Relaxed surfaces of CaIrIn4 (Pmma)

Miller indices refer to the conventional cell with roughly a = 8.7 Å, b = 4.2 Å, c = 7.4 Å. A slab's termination, or an adsorbate's site, needn't be the most stable one. Unless it was free, the lattice is the bulk crystal's, which may come from another functional.

A (101) slab with In11Ir2 beyond the crystal's formula (2 Ca, 19 In and 4 Ir atoms), relaxed in r2SCAN:
25
Lattice="4.2667 0 0 0 11.4826 0 0 0 26.3761" pbc="T T F"
In 0 8.815 7.407
In 2.133 6.553 8.462
In 0 0.048 8.781
In 2.133 2.701 8.834
In 2.133 9.299 9.845
In 0 4.825 9.964
Ir 0 7.483 10.108
Ir 0 2.197 10.587
In 2.133 0.412 11.235
In 2.133 6.748 11.742
In 2.133 3.588 11.979
Ca 0 9.351 12.446
In 0 1.596 13.188
Ca 0 5.324 13.931
In 2.133 11.086 14.397
In 2.133 7.927 14.634
In 2.133 2.78 15.141
Ir 0 0.995 15.79
Ir 0 7.191 16.268
In 0 9.849 16.412
In 2.133 5.375 16.531
In 2.133 0.49 17.542
In 0 3.144 17.595
In 2.133 8.121 17.914
In 0 5.859 18.969

A (101) slab with In12Ir2 beyond the crystal's formula (6 Ca, 36 In and 8 Ir atoms), relaxed in r2SCAN:
50
Lattice="4.2667 0 0 0 22.9652 0 0 0 26.3761" pbc="T T F"
In 0 20.072 7.368
In 0 8.859 7.524
In 2.133 17.878 8.363
Ca 0 0.208 8.504
In 2.133 6.559 8.503
In 0 11.611 8.753
In 2.133 14.338 8.841
In 2.133 2.755 8.893
In 2.133 20.781 9.636
In 2.133 9.32 9.919
In 0 4.89 10.027
In 0 16.308 10.014
Ir 0 18.951 10.04
Ir 0 7.538 10.137
Ir 0 13.671 10.587
Ir 0 2.316 10.673
In 2.133 0.446 11.117
In 2.133 11.921 11.205
In 2.133 18.27 11.666
In 2.133 6.77 11.796
In 2.133 15.061 11.979
In 2.133 3.641 12.05
Ca 0 20.876 12.329
Ca 0 9.358 12.508
In 0 1.596 13.188
In 0 13.078 13.188
Ca 0 16.799 13.868
Ca 0 5.281 14.047
In 2.133 22.516 14.326
In 2.133 11.095 14.397
In 2.133 19.387 14.58
In 2.133 7.887 14.71
In 2.133 14.236 15.171
In 2.133 2.746 15.259
Ir 0 0.876 15.703
Ir 0 12.486 15.789
Ir 0 18.619 16.239
Ir 0 7.206 16.336
In 0 21.267 16.349
In 0 9.849 16.362
In 2.133 16.837 16.457
In 2.133 5.376 16.74
In 2.133 0.437 17.483
In 2.133 11.819 17.535
In 0 14.546 17.623
Ca 0 2.984 17.872
In 2.133 19.598 17.873
In 2.133 8.279 18.013
In 0 17.298 18.852
In 0 6.085 19.008

A (101) slab with In4 beyond the crystal's formula (8 Ca, 36 In and 8 Ir atoms), relaxed in r2SCAN:
52
Lattice="8.5333 0 0 0 11.4826 0 0 0 28.4561" pbc="T T F"
In 2.133 9.247 7.931
In 4.863 8.383 8.355
In 7.937 8.383 8.355
In 2.133 6.55 9.427
In 6.4 6.1 9.525
Ca 0.045 0.071 9.64
Ca 4.222 0.071 9.64
In 2.133 2.7 9.902
In 6.4 2.88 9.971
In 6.4 9.322 10.852
In 2.133 9.257 10.951
In 0.152 4.87 11.053
In 4.115 4.87 11.053
Ir 4.308 7.521 11.051
Ir 8.492 7.521 11.051
Ir 0.001 2.289 11.7
Ir 4.266 2.289 11.7
In 2.133 0.461 12.223
In 6.4 0.49 12.155
In 6.4 6.773 12.741
In 2.133 6.819 12.772
In 2.133 3.587 13.094
In 6.4 3.64 13.054
Ca 4.288 9.367 13.485
Ca 8.511 9.367 13.485
In 0 1.596 14.228
In 4.267 1.596 14.228
Ca 0.022 5.307 14.971
Ca 4.245 5.307 14.971
In 2.133 11.034 15.402
In 6.4 11.087 15.362
In 2.133 7.901 15.715
In 6.4 7.856 15.684
In 6.4 2.73 16.233
In 2.133 2.702 16.301
Ir 4.268 0.902 16.756
Ir 8.532 0.902 16.756
Ir 0.041 7.153 17.405
Ir 4.225 7.153 17.405
In 4.418 9.805 17.404
In 8.382 9.805 17.404
In 6.4 5.417 17.505
In 2.133 5.352 17.604
In 2.133 0.312 18.485
In 6.4 0.492 18.554
Ca 4.312 3.121 18.817
Ca 8.488 3.121 18.817
In 2.133 8.574 18.931
In 6.4 8.124 19.029
In 0.596 6.292 20.101
In 3.671 6.292 20.101
In 6.4 5.427 20.526

A (101) slab with In beyond the crystal's formula (4 Ca, 17 In and 4 Ir atoms), relaxed in r2SCAN:
25
Lattice="4.2667 0 0 0 11.4826 0 0 0 26.3761" pbc="T T F"
In 0 8.628 7.403
In 2.133 6.441 8.434
Ca 0 0.267 8.502
In 2.133 2.846 8.87
In 2.133 9.34 9.692
In 0 4.888 10.033
Ir 0 7.532 10.076
Ir 0 2.311 10.673
In 2.133 0.481 11.096
In 2.133 6.817 11.726
In 2.133 3.639 12.032
Ca 0 9.396 12.392
In 0 1.596 13.188
Ca 0 5.278 13.984
In 2.133 11.035 14.344
In 2.133 7.857 14.65
In 2.133 2.71 15.28
Ir 0 0.881 15.703
Ir 0 7.142 16.3
In 0 9.786 16.343
In 2.133 5.334 16.684
In 2.133 0.345 17.506
Ca 0 2.925 17.874
In 2.133 8.233 17.942
In 0 6.046 18.973

A (101) slab with Ca2In6 beyond the crystal's formula (10 Ca, 38 In and 8 Ir atoms), relaxed in r2SCAN:
56
Lattice="4.2667 0 0 0 22.9652 0 0 0 29.2222" pbc="T T F"
In 2.133 18.149 7.422
In 2.133 15.181 7.977
Ca 0 20.637 8.311
In 0 1.959 8.781
In 0 13.322 8.777
In 2.133 11.204 9.797
In 2.133 22.79 9.791
Ca 0 5.102 9.936
Ca 0 16.649 9.959
In 2.133 7.715 10.257
In 2.133 19.209 10.387
In 2.133 2.7 11.104
In 2.133 14.213 11.09
Ir 0 12.405 11.356
Ir 0 0.945 11.498
In 0 9.756 11.459
In 0 21.308 11.659
Ir 0 7.184 12.091
Ir 0 18.703 12.118
In 2.133 5.363 12.509
In 2.133 16.861 12.539
In 2.133 11.705 13.069
In 2.133 0.259 13.178
In 2.133 8.517 13.432
In 2.133 20.004 13.538
Ca 0 2.84 13.816
Ca 0 14.254 13.763
In 0 6.487 14.611
In 0 17.97 14.611
Ca 0 10.134 15.406
Ca 0 21.686 15.459
In 2.133 15.935 15.684
In 2.133 4.457 15.791
In 2.133 12.715 16.044
In 2.133 1.269 16.153
In 2.133 7.612 16.713
In 2.133 19.078 16.683
Ir 0 5.791 17.132
Ir 0 17.237 17.104
In 0 14.632 17.563
Ir 0 12.029 17.724
In 0 3.219 17.763
Ir 0 0.569 17.866
In 2.133 10.275 18.118
In 2.133 21.727 18.132
In 2.133 16.731 18.835
In 2.133 5.26 18.966
Ca 0 7.873 19.286
Ca 0 19.291 19.263
In 2.133 1.771 19.425
In 2.133 13.15 19.431
In 0 11.015 20.441
In 0 22.618 20.445
Ca 0 15.302 20.911
In 2.133 20.758 21.246
In 2.133 17.791 21.8

A (101) slab with Ca3Ir beyond the crystal's formula (10 Ca, 28 In and 8 Ir atoms), relaxed in r2SCAN:
46
Lattice="8.5333 0 0 0 11.4826 0 0 0 24.6528" pbc="T T F"
Ca 6.4 6.674 7.339
In 2.133 6.516 7.69
Ca 4.291 0.156 7.852
Ca 8.509 0.156 7.852
In 6.4 2.806 7.957
In 2.133 2.752 8.051
In 2.133 9.316 8.795
In 6.4 9.321 8.916
In 4.336 4.902 9.093
In 8.464 4.902 9.093
Ir 0.009 7.588 9.157
Ir 4.257 7.588 9.157
Ir 0.004 2.331 9.828
Ir 4.263 2.331 9.828
In 2.133 0.476 10.297
In 6.4 0.507 10.296
In 6.4 6.812 10.792
In 2.133 6.791 10.888
In 6.4 3.647 11.142
In 2.133 3.68 11.141
Ca 0.035 9.374 11.558
Ca 4.231 9.374 11.558
In 0 1.596 12.326
In 4.267 1.596 12.326
Ca 4.302 5.301 13.095
Ca 8.498 5.301 13.095
In 2.133 11.027 13.511
In 6.4 10.994 13.512
In 6.4 7.883 13.764
In 2.133 7.862 13.861
In 2.133 2.684 14.356
In 6.4 2.715 14.355
Ir 4.27 0.861 14.825
Ir 8.53 0.861 14.825
Ir 4.276 7.086 15.496
Ir 8.524 7.086 15.496
In 0.069 9.772 15.56
In 4.198 9.772 15.56
In 2.133 5.353 15.737
In 6.4 5.358 15.858
In 6.4 0.44 16.601
In 2.133 0.386 16.696
Ca 0.025 3.036 16.801
Ca 4.242 3.036 16.801
In 6.4 8.159 16.963
Ca 2.133 8 17.313

A (101) slab with Ca2In7 beyond the crystal's formula (6 Ca, 23 In and 4 Ir atoms), relaxed in r2SCAN:
33
Lattice="4.2667 0 0 0 11.4826 0 0 0 30.6885" pbc="T T F"
In 2.133 0.476 7.585
In 2.133 6.603 8.134
In 2.133 3.602 8.576
Ca 0 9.317 8.828
In 0 1.713 9.515
Ca 0 5.114 10.645
In 2.133 11.163 10.643
In 2.133 7.716 11.059
In 2.133 2.692 11.807
Ir 0 0.907 12.171
In 0 9.765 12.392
Ir 0 7.167 12.834
In 2.133 5.351 13.249
In 2.133 0.246 13.866
In 2.133 8.487 14.25
Ca 0 2.831 14.5
In 0 6.487 15.344
Ca 0 10.144 16.188
In 2.133 4.488 16.438
In 2.133 1.246 16.822
In 2.133 7.624 17.44
Ir 0 5.807 17.854
In 0 3.209 18.297
Ir 0 0.585 18.518
In 2.133 10.282 18.881
In 2.133 5.259 19.629
In 2.133 1.812 20.046
Ca 0 7.86 20.044
In 0 11.262 21.173
Ca 0 3.658 21.86
In 2.133 9.373 22.112
In 2.133 6.372 22.554
In 2.133 1.016 23.104

A (101) slab with Ca2 beyond the crystal's formula (10 Ca, 32 In and 8 Ir atoms), relaxed in r2SCAN:
50
Lattice="8.5333 0 0 0 11.4826 0 0 0 28.0994" pbc="T T F"
Ca 0 9.393 8.024
In 0 1.835 8.333
In 2.213 11.362 9.266
In 6.32 11.362 9.266
Ca 0 5.078 9.391
Ca 4.267 4.948 9.483
In 2.16 7.635 9.681
In 6.373 7.635 9.681
In 2.123 2.681 10.507
In 6.41 2.681 10.507
Ir 4.267 0.943 10.826
In 4.267 9.753 10.873
Ir 0 0.943 11.106
In 0 9.813 11.182
Ir 4.267 7.154 11.485
Ir 0 7.187 11.552
In 2.108 5.362 11.95
In 6.425 5.362 11.95
In 2.204 0.249 12.602
In 6.329 0.249 12.602
In 2.18 8.493 12.892
In 6.353 8.493 12.892
Ca 4.267 2.886 13.168
Ca 0 2.808 13.326
In 0 6.487 14.05
In 4.267 6.487 14.05
Ca 0 10.167 14.773
Ca 4.267 10.089 14.931
In 2.18 4.481 15.208
In 6.353 4.481 15.208
In 2.204 1.243 15.497
In 6.329 1.243 15.497
In 2.108 7.612 16.15
In 6.425 7.612 16.15
Ir 0 5.787 16.547
Ir 4.267 5.821 16.614
In 0 3.162 16.917
Ir 0 0.549 16.994
In 4.267 3.221 17.226
Ir 4.267 0.549 17.274
In 2.123 10.293 17.593
In 6.41 10.293 17.593
In 2.16 5.339 18.419
In 6.373 5.339 18.419
Ca 4.267 8.026 18.617
Ca 0 7.897 18.708
In 2.213 1.613 18.834
In 6.32 1.613 18.834
In 0 11.14 19.766
Ca 0 3.581 20.075

A (101) slab with Ca2In2 beyond the crystal's formula (10 Ca, 34 In and 8 Ir atoms), relaxed in r2SCAN:
52
Lattice="8.5333 0 0 0 11.4826 0 0 0 28.0994" pbc="T T F"
Ca 0 9.391 7.949
In 0 1.871 8.205
In 4.267 2.103 8.254
In 2.118 11.33 9.285
In 6.416 11.33 9.285
Ca 0 5.132 9.366
Ca 4.267 5.127 9.378
In 2.138 7.727 9.694
In 6.395 7.727 9.694
In 2.069 2.725 10.544
In 6.465 2.725 10.544
Ir 4.267 0.936 10.798
In 4.267 9.771 10.87
Ir 0 0.959 11.077
In 0 9.83 11.173
Ir 4.267 7.193 11.501
Ir 0 7.207 11.563
In 2.12 5.389 11.925
In 6.413 5.389 11.925
In 2.228 0.251 12.595
In 6.305 0.251 12.595
In 2.177 8.508 12.897
In 6.357 8.508 12.897
Ca 4.267 2.89 13.165
Ca 0 2.785 13.345
In 0 6.487 14.05
In 4.267 6.487 14.05
Ca 0 10.19 14.754
Ca 4.267 10.085 14.934
In 2.177 4.466 15.202
In 6.357 4.466 15.202
In 2.228 1.241 15.504
In 6.305 1.241 15.504
In 2.12 7.586 16.174
In 6.413 7.586 16.174
Ir 0 5.767 16.537
Ir 4.267 5.782 16.599
In 0 3.144 16.926
Ir 0 0.533 17.023
In 4.267 3.204 17.23
Ir 4.267 0.556 17.301
In 2.069 10.25 17.555
In 6.465 10.25 17.555
In 2.138 5.248 18.405
In 6.395 5.248 18.405
Ca 0 7.842 18.734
Ca 4.267 7.848 18.721
In 2.118 1.644 18.815
In 6.416 1.644 18.815
In 4.267 10.872 19.845
In 0 11.103 19.895
Ca 0 3.584 20.15

A (101) slab (8 Ca, 32 In and 8 Ir atoms), relaxed in r2SCAN:
48
Lattice="4.2667 0 0 0 22.9652 0 0 0 26.3761" pbc="T T F"
In 0 20.058 7.395
Ca 0 0.22 8.425
In 2.133 17.861 8.453
In 2.133 6.557 8.578
Ca 0 11.657 8.748
In 2.133 2.746 8.784
In 2.133 14.226 8.921
In 2.133 9.325 9.733
In 2.133 20.782 9.668
In 0 4.918 9.947
Ir 0 7.595 10.035
In 0 16.308 10.037
Ir 0 18.958 10.059
Ir 0 2.343 10.573
Ir 0 13.763 10.783
In 2.133 0.469 11.027
In 2.133 11.955 11.24
In 2.133 18.273 11.733
In 2.133 6.828 11.751
In 2.133 3.658 11.939
In 2.133 15.123 12.084
Ca 0 9.401 12.425
Ca 0 20.854 12.369
In 0 1.575 13.069
In 0 13.099 13.307
Ca 0 5.273 13.951
Ca 0 16.785 14.007
In 2.133 22.516 14.292
In 2.133 11.016 14.437
In 2.133 7.846 14.625
In 2.133 19.366 14.643
In 2.133 2.72 15.136
In 2.133 14.205 15.35
Ir 0 0.912 15.593
Ir 0 12.331 15.803
Ir 0 7.079 16.341
Ir 0 18.681 16.317
In 0 21.331 16.339
In 0 9.756 16.43
In 2.133 5.349 16.643
In 2.133 16.857 16.708
In 2.133 0.449 17.455
Ca 0 3.017 17.628
In 2.133 11.928 17.592
In 2.133 8.117 17.799
In 2.133 19.779 17.923
Ca 0 14.454 17.951
In 0 17.581 18.981

A (101) slab with Ca2In4 beyond the crystal's formula (10 Ca, 36 In and 8 Ir atoms), relaxed in r2SCAN:
54
Lattice="8.5333 0 0 0 11.4826 0 0 0 28.4561" pbc="T T F"
In 2.144 9.25 7.895
Ca 4.21 4.27 8.193
In 7.957 8.388 8.34
In 4.829 8.303 8.356
In 2.14 6.468 9.408
Ca 0.028 0.054 9.606
Ca 4.247 0.102 9.608
In 6.427 6.105 9.554
In 6.443 2.727 9.845
In 2.091 2.688 9.877
In 6.396 9.305 10.829
In 2.137 9.236 10.903
Ir 8.508 7.494 10.988
In 0.114 4.847 11.07
Ir 4.305 7.543 11.092
In 4.201 4.924 11.366
Ir 4.263 2.301 11.719
Ir 8.532 2.273 11.681
In 6.394 0.49 12.135
In 2.137 0.468 12.176
In 2.091 6.823 12.772
In 6.45 6.818 12.762
In 6.433 3.612 13.044
In 2.105 3.572 13.108
Ca 8.525 9.416 13.438
Ca 4.274 9.39 13.475
In 0 1.596 14.228
In 4.267 1.596 14.228
Ca 0.008 5.258 15.018
Ca 4.26 5.284 14.981
In 6.428 11.102 15.348
In 2.1 11.062 15.412
In 2.083 7.856 15.694
In 6.443 7.851 15.684
In 2.139 2.702 16.321
In 6.396 2.724 16.28
Ir 4.271 0.891 16.737
Ir 0.001 0.918 16.775
In 4.332 9.75 17.09
Ir 4.229 7.131 17.364
In 8.419 9.827 17.386
Ir 0.025 7.18 17.468
In 2.138 5.369 17.627
In 6.396 5.438 17.553
In 2.09 0.465 18.611
In 6.443 0.504 18.579
Ca 4.287 3.09 18.848
Ca 8.505 3.138 18.85
In 2.106 8.57 18.902
In 6.393 8.207 19.048
In 0.576 6.286 20.116
In 3.704 6.371 20.1
Ca 4.323 10.405 20.263
In 6.389 5.425 20.561

A (101) slab with CaIn3Ir beyond the crystal's formula (4 Ca, 15 In and 4 Ir atoms), relaxed in r2SCAN:
23
Lattice="4.2667 0 0 0 11.4826 0 0 0 24.6528" pbc="T T F"
In 2.133 6.49 7.725
Ca 0 0.098 7.82
In 2.133 2.624 7.988
In 2.133 9.279 8.823
In 0 4.851 9.091
Ir 0 7.538 9.166
Ir 0 2.298 9.813
In 2.133 0.448 10.313
In 2.133 6.801 10.893
In 2.133 3.65 11.131
Ca 0 9.377 11.537
In 0 1.596 12.326
Ca 0 5.297 13.116
In 2.133 11.024 13.522
In 2.133 7.873 13.76
In 2.133 2.743 14.34
Ir 0 0.893 14.84
Ir 0 7.136 15.487
In 0 9.824 15.562
In 2.133 5.395 15.829
In 2.133 0.567 16.665
Ca 0 3.094 16.832
In 2.133 8.184 16.928

A (101) slab with Ca4In12 beyond the crystal's formula (12 Ca, 44 In and 8 Ir atoms), relaxed in r2SCAN:
64
Lattice="4.2667 0 0 0 22.9652 0 0 0 30.6885" pbc="T T F"
In 2.133 0.469 7.59
In 2.133 6.461 8.138
In 2.133 18.215 8.137
In 2.133 3.517 8.606
In 2.133 15.242 8.674
Ca 0 20.855 8.819
Ca 0 8.958 9.008
In 0 13.324 9.434
In 0 1.647 9.57
In 2.133 11.201 10.405
Ca 0 5.014 10.699
Ca 0 16.688 10.661
In 2.133 22.641 10.693
In 2.133 7.592 11.085
In 2.133 19.239 11.084
In 2.133 14.183 11.75
In 2.133 2.666 11.876
Ir 0 12.387 12.014
Ir 0 0.913 12.25
In 0 9.777 12.341
In 0 21.263 12.432
Ir 0 7.175 12.828
Ir 0 18.672 12.854
In 2.133 5.333 13.289
In 2.133 16.842 13.25
In 2.133 11.715 13.734
In 2.133 0.248 13.957
In 2.133 8.492 14.22
In 2.133 19.991 14.287
Ca 0 14.283 14.436
Ca 0 2.812 14.577
In 0 6.487 15.344
In 0 17.97 15.344
Ca 0 10.162 16.111
Ca 0 21.657 16.252
In 2.133 15.949 16.401
In 2.133 4.482 16.468
In 2.133 12.726 16.732
In 2.133 1.26 16.955
In 2.133 7.641 17.4
In 2.133 19.098 17.438
Ir 0 17.268 17.834
Ir 0 5.799 17.86
In 0 3.198 18.348
In 0 14.676 18.256
Ir 0 12.062 18.439
Ir 0 0.587 18.674
In 2.133 10.308 18.812
In 2.133 21.756 18.939
In 2.133 5.383 19.603
In 2.133 16.7 19.605
Ca 0 7.961 19.99
In 2.133 13.299 19.996
Ca 0 19.252 20.028
In 2.133 1.773 20.284
In 0 11.328 21.119
In 0 22.616 21.254
Ca 0 4.016 21.681
Ca 0 15.085 21.87
In 2.133 20.698 22.015
In 2.133 9.457 22.083
In 2.133 6.513 22.551
In 2.133 17.725 22.552
In 2.133 12.505 23.098
